Relaxed structures from a DFT study of Al on Nb's site at the coherent twin boundary on (112) in Nb (Im-3m)

They can include metastable forms and reference structures, such as a clean host or a free molecule. Learned potentials proposed many of the starting structures, and made any amorphous part.

A guest at one site (AlNb155), relaxed in r2SCAN with the slip held:
156
Lattice="0 -9.3442 0 8.5832 4.6721 0 0 0 35.1298" pbc="T T T"
Nb 0.499 -7.008 0.658
Nb 3.354 -7.008 0.668
Nb 0.51 -2.336 0.663
Nb 3.369 -2.336 0.663
Nb 6.222 -2.336 0.663
Nb 6.223 2.336 0.663
Nb 2.411 -4.675 2.009
Nb 5.274 -4.681 2.011
Nb 8.138 -4.676 2.005
Nb 2.411 0.003 2.009
Nb 5.274 0.009 2.011
Nb 8.138 0.004 2.005
Nb 7.168 -2.336 3.332
Nb 1.443 -7.008 3.376
Nb 1.466 -2.336 3.363
Nb 4.333 -2.336 3.351
Nb 4.315 2.336 3.362
Nb 7.173 2.336 3.364
Nb 0.489 -4.668 4.708
Nb 3.35 -4.684 4.725
Nb 6.217 -4.676 4.722
Nb 0.489 -0.004 4.708
Nb 3.35 0.012 4.725
Nb 6.217 0.004 4.722
Nb 2.413 -2.336 6.012
Nb 5.246 -2.336 6.046
Nb 8.079 -2.336 6.035
Nb 2.361 -7.008 6.111
Nb 5.221 2.336 6.078
Nb 8.113 2.336 6.05
Nb 1.443 -4.662 7.365
Nb 4.303 -4.67 7.397
Nb 7.17 -4.667 7.385
Nb 1.443 -0.01 7.365
Nb 4.303 -0.002 7.397
Nb 7.17 -0.005 7.385
Al 0.55 -7.008 8.699
Nb 3.397 -2.336 8.747
Nb 3.441 -7.008 8.788
Nb 0.605 -2.336 8.751
Nb 6.283 -2.336 8.761
Nb 6.367 2.336 8.763
Nb 2.036 -4.727 10.09
Nb 4.896 -4.669 10.121
Nb 7.759 -4.614 10.101
Nb 7.759 -0.058 10.101
Nb 4.896 -0.003 10.121
Nb 2.036 0.055 10.09
Nb 0.024 -7.008 11.479
Nb 2.924 -7.008 11.54
Nb 0.025 -2.336 11.482
Nb 2.869 -2.336 11.503
Nb 5.718 -2.336 11.502
Nb 5.762 2.336 11.489
Nb 0.951 -4.696 12.809
Nb 3.819 -4.669 12.826
Nb 6.693 -4.659 12.814
Nb 0.951 0.024 12.809
Nb 3.819 -0.003 12.826
Nb 6.693 -0.014 12.814
Nb 1.933 -7.008 14.168
Nb 1.918 -2.336 14.157
Nb 4.778 -2.336 14.173
Nb 7.642 -2.336 14.203
Nb 4.816 2.336 14.172
Nb 7.662 2.336 14.158
Nb 0.026 -4.678 15.514
Nb 2.887 -4.675 15.517
Nb 5.751 -4.67 15.523
Nb 0.026 0.006 15.514
Nb 2.887 0.003 15.517
Nb 5.751 -0.003 15.523
Nb 0.989 -7.008 16.874
Nb 3.851 -7.008 16.874
Nb 0.973 -2.336 16.865
Nb 3.832 -2.336 16.869
Nb 6.697 -2.336 16.878
Nb 6.7 2.336 16.868
Nb 1.928 -4.672 18.217
Nb 4.786 -4.672 18.225
Nb 7.648 -4.673 18.22
Nb 1.928 0 18.217
Nb 4.786 0 18.225
Nb 7.648 0.001 18.22
Nb 0.014 -7.008 19.568
Nb 2.872 -7.008 19.564
Nb 0.006 -2.336 19.562
Nb 2.871 -2.336 19.56
Nb 5.736 -2.336 19.564
Nb 5.731 2.336 19.571
Nb 0.965 -4.67 20.919
Nb 3.826 -4.671 20.921
Nb 6.688 -4.672 20.921
Nb 0.965 -0.002 20.919
Nb 3.826 -0.001 20.921
Nb 6.688 0 20.921
Nb 1.923 -7.008 22.275
Nb 1.922 -2.336 22.272
Nb 4.785 -2.336 22.273
Nb 7.647 -2.336 22.275
Nb 4.782 2.336 22.277
Nb 7.643 2.336 22.275
Nb 0.037 -4.672 23.618
Nb 2.897 -4.67 23.617
Nb 5.759 -4.671 23.619
Nb 0.037 0 23.618
Nb 2.897 -0.002 23.617
Nb 5.759 -0.001 23.619
Nb 0.983 -7.008 24.941
Nb 3.843 -7.008 24.941
Nb 0.981 -2.336 24.94
Nb 3.842 -2.336 24.941
Nb 6.703 -2.336 24.943
Nb 6.704 2.336 24.943
Nb 1.824 -4.672 26.324
Nb 4.686 -4.671 26.324
Nb 7.547 -4.672 26.324
Nb 1.824 0 26.324
Nb 4.686 -0.001 26.324
Nb 7.547 0 26.324
Nb 0.399 -7.008 27.687
Nb 3.262 -7.008 27.685
Nb 0.399 -2.336 27.688
Nb 3.259 -2.336 27.689
Nb 6.12 -2.336 27.689
Nb 6.122 2.336 27.688
Nb 2.419 -4.672 29.068
Nb 5.28 -4.672 29.069
Nb 8.141 -4.672 29.069
Nb 2.419 0 29.068
Nb 5.28 0 29.069
Nb 8.141 0 29.069
Nb 1.476 -7.008 30.39
Nb 1.477 -2.336 30.394
Nb 4.337 -2.336 30.395
Nb 7.198 -2.336 30.394
Nb 4.339 2.336 30.391
Nb 7.199 2.336 30.393
Nb 0.502 -4.672 31.737
Nb 3.363 -4.672 31.738
Nb 6.224 -4.674 31.737
Nb 0.502 0 31.737
Nb 3.363 0 31.738
Nb 6.224 0.002 31.737
Nb 2.404 -7.008 33.09
Nb 2.41 -2.336 33.093
Nb 5.268 -2.336 33.092
Nb 8.126 -2.336 33.09
Nb 5.266 2.336 33.09
Nb 8.13 2.336 33.092
Nb 1.453 -4.672 34.444
Nb 4.312 -4.677 34.446
Nb 7.176 -4.677 34.444
Nb 1.453 0 34.444
Nb 4.312 0.005 34.446
Nb 7.176 0.005 34.444

A guest at one site (AlNb155), relaxed in r2SCAN with the slip held:
156
Lattice="0 -9.3442 0 8.5832 4.6721 0 0 0 35.1298" pbc="T T T"
Nb 0.491 -7.003 0.656
Nb 3.35 -7.01 0.654
Nb 0.491 -2.341 0.656
Nb 3.35 -2.334 0.654
Nb 6.208 -2.326 0.667
Nb 6.208 2.326 0.667
Nb 2.414 -4.672 1.994
Nb 5.276 -4.672 1.992
Nb 8.12 -4.672 1.978
Nb 2.416 0 2.022
Nb 5.282 0 2.013
Nb 8.126 0 2.022
Nb 1.459 -7 3.348
Nb 1.459 -2.344 3.348
Nb 4.323 -2.338 3.373
Nb 7.19 -2.341 3.385
Nb 4.323 2.338 3.373
Nb 7.19 2.341 3.385
Nb 0.495 0 4.635
Nb 0.518 -4.672 4.724
Nb 3.404 -4.672 4.679
Nb 6.251 -4.672 4.722
Nb 6.208 0 4.738
Nb 3.338 0 4.757
Nb 2.421 -6.967 6.026
Nb 2.421 -2.377 6.026
Nb 5.29 -2.36 6.076
Nb 8.163 -2.37 6.074
Nb 5.29 2.36 6.076
Nb 8.163 2.37 6.074
Al 1.506 0 7.262
Nb 1.457 -4.672 7.37
Nb 4.298 -4.672 7.385
Nb 4.354 0 7.367
Nb 7.222 0 7.385
Nb 7.23 -4.672 7.451
Nb 3.432 -7.023 8.744
Nb 3.432 -2.321 8.744
Nb 0.596 -7.037 8.759
Nb 0.596 -2.307 8.759
Nb 6.305 -2.34 8.771
Nb 6.305 2.34 8.771
Nb 1.995 -4.672 10.098
Nb 1.916 0 10.096
Nb 4.86 0 10.093
Nb 7.732 0 10.122
Nb 4.825 -4.672 10.152
Nb 7.609 -4.672 10.233
Nb 2.818 -7.049 11.478
Nb 2.818 -2.295 11.478
Nb 5.683 -2.324 11.509
Nb 8.559 -2.335 11.488
Nb 5.683 2.324 11.509
Nb 8.559 2.335 11.488
Nb 0.935 -4.672 12.819
Nb 3.778 -4.672 12.825
Nb 0.931 0 12.828
Nb 3.8 0 12.811
Nb 6.662 0 12.832
Nb 6.629 -4.672 12.858
Nb 1.921 -7.015 14.161
Nb 1.921 -2.329 14.161
Nb 4.771 -2.323 14.167
Nb 7.642 -2.328 14.175
Nb 4.771 2.323 14.167
Nb 7.642 2.328 14.175
Nb 0.025 -4.672 15.522
Nb 2.886 -4.672 15.504
Nb 5.747 -4.672 15.512
Nb 0.027 0 15.525
Nb 2.885 0 15.519
Nb 5.746 0 15.527
Nb 0.991 -7.008 16.873
Nb 3.851 -7.009 16.87
Nb 0.991 -2.336 16.873
Nb 3.851 -2.335 16.87
Nb 6.713 -2.336 16.877
Nb 6.713 2.336 16.877
Nb 1.944 -4.672 18.212
Nb 4.805 -4.672 18.213
Nb 7.667 -4.672 18.222
Nb 1.943 0 18.222
Nb 4.804 0 18.22
Nb 7.667 0 18.222
Nb 0.038 -7.007 19.567
Nb 2.898 -7.006 19.56
Nb 0.038 -2.337 19.567
Nb 2.898 -2.339 19.56
Nb 5.758 -2.336 19.563
Nb 5.758 2.336 19.563
Nb 0.995 -4.672 20.919
Nb 3.855 -4.672 20.914
Nb 6.716 -4.672 20.915
Nb 0.997 0 20.921
Nb 3.857 0 20.917
Nb 6.718 0 20.919
Nb 1.952 -7.008 22.272
Nb 1.952 -2.336 22.272
Nb 4.812 -2.337 22.271
Nb 7.673 -2.337 22.273
Nb 4.812 2.337 22.271
Nb 7.673 2.337 22.273
Nb 0.064 -4.672 23.617
Nb 2.925 -4.672 23.614
Nb 5.786 -4.672 23.615
Nb 0.065 0 23.617
Nb 2.925 0 23.615
Nb 5.786 0 23.616
Nb 1.006 -7.008 24.943
Nb 3.867 -7.008 24.941
Nb 1.006 -2.336 24.943
Nb 3.867 -2.337 24.941
Nb 6.728 -2.337 24.942
Nb 6.728 2.337 24.942
Nb 1.841 -4.672 26.321
Nb 4.703 -4.672 26.32
Nb 7.564 -4.672 26.321
Nb 1.841 0 26.322
Nb 4.703 0 26.32
Nb 7.564 0 26.321
Nb 0.389 -7.009 27.685
Nb 3.25 -7.008 27.683
Nb 0.389 -2.336 27.685
Nb 3.25 -2.336 27.683
Nb 6.111 -2.337 27.684
Nb 6.111 2.337 27.684
Nb 2.404 -4.672 29.07
Nb 5.264 -4.672 29.072
Nb 8.124 -4.672 29.072
Nb 2.405 0 29.066
Nb 5.265 0 29.069
Nb 8.127 0 29.069
Nb 1.457 -7.008 30.391
Nb 1.457 -2.337 30.391
Nb 4.318 -2.336 30.391
Nb 7.178 -2.335 30.393
Nb 4.318 2.336 30.391
Nb 7.178 2.335 30.393
Nb 0.479 -4.672 31.739
Nb 3.345 -4.672 31.734
Nb 6.205 -4.672 31.736
Nb 0.479 0 31.735
Nb 3.341 0 31.73
Nb 6.2 0 31.735
Nb 2.386 -7.009 33.083
Nb 2.386 -2.335 33.083
Nb 5.246 -2.333 33.089
Nb 8.109 -2.334 33.092
Nb 5.246 2.333 33.089
Nb 8.109 2.334 33.092
Nb 1.436 -4.672 34.442
Nb 4.299 -4.672 34.442
Nb 1.438 0 34.44
Nb 7.152 0 34.446
Nb 7.158 -4.672 34.456
Nb 4.291 0 34.452

A guest at one site (AlNb155), relaxed in r2SCAN with the slip held:
156
Lattice="0 -9.3442 0 8.5832 4.6721 0 0 0 35.1298" pbc="T T T"
Nb 0.493 -7.008 0.637
Nb 3.361 -7.008 0.678
Nb 0.502 -2.336 0.669
Nb 3.363 -2.336 0.66
Nb 6.224 -2.336 0.655
Nb 6.233 2.336 0.658
Nb 2.409 -4.671 2.007
Nb 5.27 -4.675 2.02
Nb 8.15 -4.662 2.022
Nb 2.409 -0.001 2.007
Nb 5.27 0.003 2.02
Nb 8.15 -0.01 2.022
Nb 4.336 -2.336 3.322
Nb 1.455 -7.008 3.352
Nb 1.46 -2.336 3.375
Nb 7.183 -2.336 3.362
Nb 4.292 2.336 3.393
Nb 7.156 2.336 3.365
Nb 0.519 -4.702 4.728
Nb 3.363 -4.664 4.698
Nb 6.237 -4.666 4.717
Nb 0.519 0.03 4.728
Nb 3.363 -0.008 4.698
Nb 6.237 -0.007 4.717
Nb 5.198 -2.336 6.035
Nb 5.26 2.336 6.043
Al 2.401 -7.008 6.082
Nb 2.38 -2.336 6.053
Nb 8.101 -2.336 6.065
Nb 8.148 2.336 6.054
Nb 1.425 -4.651 7.377
Nb 4.254 -4.716 7.356
Nb 7.139 -4.675 7.367
Nb 1.425 -0.021 7.377
Nb 4.254 0.044 7.356
Nb 7.139 0.002 7.367
Nb 0.608 -7.008 8.712
Nb 3.448 -2.336 8.742
Nb 6.323 -2.336 8.74
Nb 3.497 -7.008 8.777
Nb 0.561 -2.336 8.794
Nb 6.31 2.336 8.753
Nb 2.018 -4.674 10.117
Nb 4.883 -4.666 10.102
Nb 7.753 -4.659 10.107
Nb 2.018 0.002 10.117
Nb 4.883 -0.007 10.102
Nb 7.753 -0.013 10.107
Nb 0.01 -7.008 11.497
Nb 2.876 -7.008 11.503
Nb 2.862 -2.336 11.489
Nb 5.734 -2.336 11.487
Nb 5.726 2.336 11.5
Nb 8.582 2.336 11.511
Nb 0.951 -4.676 12.823
Nb 3.818 -4.672 12.819
Nb 6.676 -4.663 12.818
Nb 0.951 0.004 12.823
Nb 3.818 0 12.819
Nb 6.676 -0.009 12.818
Nb 1.937 -7.008 14.162
Nb 1.93 -2.336 14.162
Nb 4.791 -2.336 14.157
Nb 7.65 -2.336 14.162
Nb 4.797 2.336 14.164
Nb 7.65 2.336 14.162
Nb 0.026 -4.675 15.519
Nb 2.888 -4.672 15.519
Nb 5.748 -4.67 15.517
Nb 0.026 0.003 15.519
Nb 2.888 0 15.519
Nb 5.748 -0.002 15.517
Nb 0.982 -7.008 16.873
Nb 3.843 -7.008 16.873
Nb 0.982 -2.336 16.872
Nb 3.842 -2.336 16.871
Nb 6.703 -2.336 16.874
Nb 6.704 2.336 16.871
Nb 1.929 -4.672 18.219
Nb 4.791 -4.671 18.219
Nb 7.651 -4.672 18.218
Nb 1.929 0 18.219
Nb 4.791 -0.001 18.219
Nb 7.651 0 18.218
Nb 0.016 -7.008 19.565
Nb 2.877 -7.008 19.565
Nb 0.016 -2.336 19.564
Nb 2.877 -2.336 19.567
Nb 5.738 -2.336 19.566
Nb 5.738 2.336 19.564
Nb 0.972 -4.672 20.92
Nb 3.834 -4.672 20.92
Nb 6.694 -4.672 20.919
Nb 0.972 0 20.92
Nb 3.834 0 20.92
Nb 6.694 0 20.919
Nb 1.929 -7.008 22.273
Nb 1.929 -2.336 22.274
Nb 4.791 -2.336 22.274
Nb 7.652 -2.336 22.273
Nb 4.79 2.336 22.274
Nb 7.651 2.336 22.274
Nb 0.042 -4.672 23.618
Nb 2.903 -4.672 23.618
Nb 5.764 -4.672 23.619
Nb 0.042 0 23.618
Nb 2.903 0 23.618
Nb 5.764 0 23.619
Nb 0.984 -7.008 24.942
Nb 3.846 -7.008 24.942
Nb 0.986 -2.336 24.943
Nb 3.847 -2.336 24.944
Nb 6.707 -2.336 24.943
Nb 6.708 2.336 24.943
Nb 1.829 -4.673 26.324
Nb 4.69 -4.671 26.325
Nb 7.551 -4.672 26.325
Nb 1.829 0.001 26.324
Nb 4.69 -0.001 26.325
Nb 7.551 0 26.325
Nb 0.398 -7.008 27.691
Nb 3.259 -7.008 27.683
Nb 0.4 -2.336 27.688
Nb 3.26 -2.336 27.69
Nb 6.121 -2.336 27.69
Nb 6.12 2.336 27.688
Nb 2.418 -4.672 29.07
Nb 5.279 -4.672 29.071
Nb 8.139 -4.673 29.071
Nb 2.418 0 29.07
Nb 5.279 0 29.071
Nb 8.139 0.001 29.071
Nb 1.472 -7.008 30.393
Nb 1.472 -2.336 30.396
Nb 4.336 -2.336 30.396
Nb 7.198 -2.336 30.395
Nb 4.332 2.336 30.393
Nb 7.193 2.336 30.395
Nb 0.501 -4.67 31.738
Nb 3.36 -4.673 31.738
Nb 6.22 -4.675 31.738
Nb 0.501 -0.002 31.738
Nb 3.36 0.001 31.738
Nb 6.22 0.003 31.738
Nb 2.405 -7.008 33.096
Nb 2.408 -2.336 33.093
Nb 5.267 -2.336 33.091
Nb 8.124 -2.336 33.101
Nb 5.265 2.336 33.1
Nb 8.126 2.336 33.092
Nb 1.449 -4.672 34.448
Nb 4.307 -4.674 34.447
Nb 1.449 0 34.448
Nb 4.307 0.002 34.447
Nb 7.171 -4.677 34.452
Nb 7.171 0.005 34.452

A guest at one site (AlNb155), relaxed in r2SCAN with the slip held:
156
Lattice="0 -9.3442 0 8.5832 4.6721 0 0 0 35.1298" pbc="T T T"
Nb 3.371 -6.995 0.648
Nb 3.371 -2.349 0.648
Nb 0.526 -7.038 0.677
Nb 0.526 -2.306 0.677
Nb 6.241 -2.343 0.669
Nb 6.241 2.343 0.669
Nb 2.413 -4.672 2.002
Nb 5.231 -4.672 1.997
Nb 8.112 -4.672 2.007
Al 2.414 0 2.007
Nb 5.296 0 2
Nb 8.177 0 2.014
Nb 4.282 -2.3 3.336
Nb 7.156 -2.331 3.35
Nb 4.282 2.3 3.336
Nb 7.156 2.331 3.35
Nb 1.441 -6.995 3.362
Nb 1.441 -2.349 3.362
Nb 0.475 -4.672 4.734
Nb 3.348 -4.672 4.689
Nb 6.23 -4.672 4.703
Nb 0.511 0 4.671
Nb 3.348 0 4.723
Nb 6.213 0 4.706
Nb 2.382 -7.008 6.047
Nb 2.382 -2.336 6.047
Nb 5.231 -2.331 6.032
Nb 8.108 -2.336 6.039
Nb 5.231 2.331 6.032
Nb 8.108 2.336 6.039
Nb 1.431 -4.672 7.374
Nb 4.296 -4.672 7.36
Nb 7.146 -4.672 7.373
Nb 1.434 0 7.354
Nb 4.297 0 7.391
Nb 7.151 0 7.38
Nb 6.316 -2.34 8.746
Nb 6.316 2.34 8.746
Nb 0.596 -7.009 8.754
Nb 3.454 -7.007 8.752
Nb 0.596 -2.335 8.754
Nb 3.454 -2.337 8.752
Nb 2.023 -4.672 10.116
Nb 4.889 -4.672 10.11
Nb 7.75 -4.672 10.113
Nb 2.029 0 10.113
Nb 4.894 0 10.113
Nb 7.751 0 10.116
Nb 0.009 -7.01 11.497
Nb 2.87 -7.008 11.497
Nb 0.009 -2.334 11.497
Nb 2.87 -2.336 11.497
Nb 5.731 -2.339 11.498
Nb 5.731 2.339 11.498
Nb 0.951 -4.672 12.821
Nb 3.814 -4.672 12.819
Nb 6.675 -4.672 12.821
Nb 0.955 0 12.82
Nb 3.816 0 12.823
Nb 6.674 0 12.82
Nb 1.929 -7.008 14.165
Nb 1.929 -2.336 14.165
Nb 4.789 -2.337 14.166
Nb 7.65 -2.337 14.165
Nb 4.789 2.337 14.166
Nb 7.65 2.337 14.165
Nb 0.025 -4.672 15.52
Nb 2.885 -4.672 15.52
Nb 5.747 -4.672 15.52
Nb 0.025 0 15.52
Nb 2.886 0 15.52
Nb 5.746 0 15.519
Nb 0.98 -7.008 16.874
Nb 3.842 -7.008 16.874
Nb 0.98 -2.336 16.874
Nb 3.842 -2.336 16.874
Nb 6.703 -2.336 16.874
Nb 6.703 2.336 16.874
Nb 1.928 -4.672 18.22
Nb 4.79 -4.672 18.22
Nb 7.651 -4.672 18.221
Nb 1.928 0 18.221
Nb 4.789 0 18.221
Nb 7.65 0 18.22
Nb 0.015 -7.008 19.567
Nb 2.876 -7.008 19.567
Nb 0.015 -2.336 19.567
Nb 2.876 -2.336 19.567
Nb 5.737 -2.336 19.567
Nb 5.737 2.336 19.567
Nb 0.972 -4.672 20.921
Nb 3.833 -4.672 20.921
Nb 6.693 -4.672 20.921
Nb 0.971 0 20.922
Nb 3.833 0 20.922
Nb 6.694 0 20.921
Nb 1.929 -7.008 22.276
Nb 1.929 -2.336 22.276
Nb 4.79 -2.336 22.276
Nb 7.65 -2.336 22.276
Nb 4.79 2.336 22.276
Nb 7.65 2.336 22.276
Nb 0.043 -4.672 23.62
Nb 2.905 -4.672 23.621
Nb 5.764 -4.672 23.621
Nb 0.041 0 23.622
Nb 2.903 0 23.618
Nb 5.765 0 23.62
Nb 0.986 -7.008 24.944
Nb 3.848 -7.009 24.944
Nb 0.986 -2.336 24.944
Nb 3.848 -2.335 24.944
Nb 6.709 -2.337 24.945
Nb 6.709 2.337 24.945
Nb 1.829 -4.672 26.328
Nb 4.691 -4.672 26.328
Nb 7.554 -4.672 26.329
Nb 1.829 0 26.322
Nb 4.69 0 26.326
Nb 7.551 0 26.324
Nb 0.399 -7.005 27.689
Nb 3.261 -7.01 27.69
Nb 0.399 -2.339 27.689
Nb 3.261 -2.334 27.69
Nb 6.12 -2.333 27.691
Nb 6.12 2.333 27.691
Nb 2.422 -4.672 29.072
Nb 5.282 -4.672 29.071
Nb 8.138 -4.672 29.08
Nb 2.42 0 29.072
Nb 5.281 0 29.081
Nb 8.143 0 29.072
Nb 1.477 -7.008 30.395
Nb 1.477 -2.336 30.395
Nb 4.337 -2.333 30.398
Nb 7.199 -2.332 30.401
Nb 4.337 2.333 30.398
Nb 7.199 2.332 30.401
Nb 0.505 -4.672 31.747
Nb 3.366 -4.672 31.739
Nb 6.227 -4.672 31.735
Nb 0.493 0 31.716
Nb 6.233 0 31.737
Nb 3.362 0 31.755
Nb 2.404 -7.007 33.091
Nb 2.404 -2.337 33.091
Nb 5.265 -2.334 33.108
Nb 8.141 -2.344 33.109
Nb 5.265 2.334 33.108
Nb 8.141 2.344 33.109
Nb 4.332 -4.672 34.415
Nb 7.175 -4.672 34.447
Nb 1.454 0 34.43
Nb 1.458 -4.672 34.462
Nb 4.294 0 34.484
Nb 7.152 0 34.45

A guest at one site (AlNb155), relaxed in r2SCAN with the slip held:
156
Lattice="0 -9.3442 0 8.5832 4.6721 0 0 0 35.1298" pbc="T T T"
Al 0.498 -7.008 0.657
Nb 3.381 -7.008 0.657
Nb 0.498 -2.336 0.657
Nb 3.317 -2.336 0.651
Nb 6.198 -2.336 0.657
Nb 6.262 2.336 0.663
Nb 2.38 -4.703 1.98
Nb 5.251 -4.68 1.993
Nb 8.122 -4.686 2.011
Nb 2.38 0.031 1.98
Nb 5.251 0.008 1.993
Nb 8.122 0.014 2.011
Nb 1.448 -2.336 3.339
Nb 4.333 -2.336 3.35
Nb 7.194 -2.336 3.309
Nb 1.448 -7.008 3.367
Nb 4.31 2.336 3.352
Nb 7.157 2.336 3.382
Nb 0.498 -4.672 4.705
Nb 3.345 -4.679 4.688
Nb 6.222 -4.672 4.691
Nb 0.498 0 4.705
Nb 3.345 0.007 4.688
Nb 6.222 0 4.691
Nb 2.382 -2.336 6.043
Nb 5.232 -2.336 6.048
Nb 8.099 -2.336 6.033
Nb 5.239 2.336 6.05
Nb 2.386 -7.008 6.068
Nb 8.104 2.336 6.052
Nb 1.439 -4.672 7.373
Nb 4.301 -4.669 7.366
Nb 7.163 -4.673 7.371
Nb 1.439 0 7.373
Nb 4.301 -0.003 7.366
Nb 7.163 0 7.371
Nb 3.456 -7.008 8.745
Nb 6.316 -2.336 8.742
Nb 0.593 -7.008 8.751
Nb 0.594 -2.336 8.753
Nb 3.456 -2.336 8.752
Nb 6.315 2.336 8.753
Nb 2.026 -4.672 10.118
Nb 4.89 -4.67 10.115
Nb 7.749 -4.67 10.117
Nb 2.026 -0.001 10.118
Nb 4.89 -0.002 10.115
Nb 7.749 -0.002 10.117
Nb 0.011 -7.008 11.498
Nb 2.871 -7.008 11.498
Nb 0.006 -2.336 11.499
Nb 2.87 -2.336 11.498
Nb 5.731 -2.336 11.497
Nb 5.729 2.336 11.499
Nb 0.952 -4.672 12.822
Nb 3.813 -4.672 12.823
Nb 6.673 -4.671 12.823
Nb 0.952 0 12.822
Nb 3.813 -0.001 12.823
Nb 6.673 -0.001 12.823
Nb 1.928 -7.008 14.167
Nb 1.928 -2.336 14.167
Nb 4.788 -2.336 14.167
Nb 7.65 -2.336 14.167
Nb 4.788 2.336 14.167
Nb 7.65 2.336 14.166
Nb 0.024 -4.672 15.521
Nb 2.885 -4.672 15.521
Nb 5.746 -4.672 15.52
Nb 0.024 0 15.521
Nb 2.885 0 15.521
Nb 5.746 0 15.52
Nb 0.981 -7.008 16.876
Nb 3.842 -7.008 16.876
Nb 0.98 -2.336 16.875
Nb 3.842 -2.336 16.876
Nb 6.703 -2.336 16.876
Nb 6.703 2.336 16.875
Nb 1.928 -4.672 18.222
Nb 4.79 -4.672 18.222
Nb 7.651 -4.672 18.222
Nb 1.928 0 18.222
Nb 4.79 0 18.222
Nb 7.651 0 18.222
Nb 0.015 -7.008 19.568
Nb 2.876 -7.008 19.568
Nb 0.016 -2.336 19.569
Nb 2.876 -2.336 19.568
Nb 5.737 -2.336 19.567
Nb 5.737 2.336 19.568
Nb 0.972 -4.672 20.923
Nb 3.834 -4.672 20.923
Nb 6.694 -4.672 20.923
Nb 0.972 0 20.923
Nb 3.834 0 20.923
Nb 6.694 0 20.923
Nb 1.93 -7.008 22.276
Nb 1.93 -2.336 22.277
Nb 4.791 -2.336 22.276
Nb 7.651 -2.336 22.277
Nb 4.791 2.336 22.277
Nb 7.651 2.336 22.277
Nb 0.044 -4.672 23.621
Nb 2.906 -4.673 23.621
Nb 5.766 -4.673 23.621
Nb 0.044 0 23.621
Nb 2.906 0.001 23.621
Nb 5.766 0.001 23.621
Nb 0.985 -7.008 24.946
Nb 3.848 -7.008 24.946
Nb 0.99 -2.336 24.945
Nb 3.85 -2.336 24.945
Nb 6.708 -2.336 24.946
Nb 6.709 2.336 24.946
Nb 1.83 -4.674 26.327
Nb 4.689 -4.674 26.328
Nb 7.553 -4.673 26.326
Nb 1.83 0.002 26.327
Nb 4.689 0.002 26.328
Nb 7.553 0.001 26.326
Nb 0.403 -7.008 27.693
Nb 3.263 -7.008 27.702
Nb 0.402 -2.336 27.69
Nb 3.264 -2.336 27.69
Nb 6.123 -2.336 27.699
Nb 6.123 2.336 27.692
Nb 2.417 -4.672 29.073
Nb 5.278 -4.675 29.077
Nb 8.14 -4.672 29.071
Nb 2.417 0 29.073
Nb 5.278 0.003 29.077
Nb 8.14 0 29.071
Nb 1.48 -7.008 30.41
Nb 1.476 -2.336 30.392
Nb 4.34 -2.336 30.394
Nb 7.193 -2.336 30.376
Nb 4.347 2.336 30.396
Nb 7.197 2.336 30.401
Nb 0.498 -4.672 31.738
Nb 0.498 0 31.738
Nb 3.357 -4.672 31.752
Nb 6.235 -4.665 31.755
Nb 3.357 0 31.752
Nb 6.235 -0.007 31.755
Nb 2.385 -7.008 33.134
Nb 2.422 -2.336 33.062
Nb 5.269 -2.336 33.091
Nb 8.131 -2.336 33.077
Nb 5.246 2.336 33.094
Nb 8.131 2.336 33.105
Nb 1.457 -4.658 34.432
Nb 1.457 -0.014 34.432
Nb 4.328 -4.665 34.451
Nb 7.199 -4.641 34.464
Nb 4.328 -0.008 34.451
Nb 7.199 -0.031 34.464
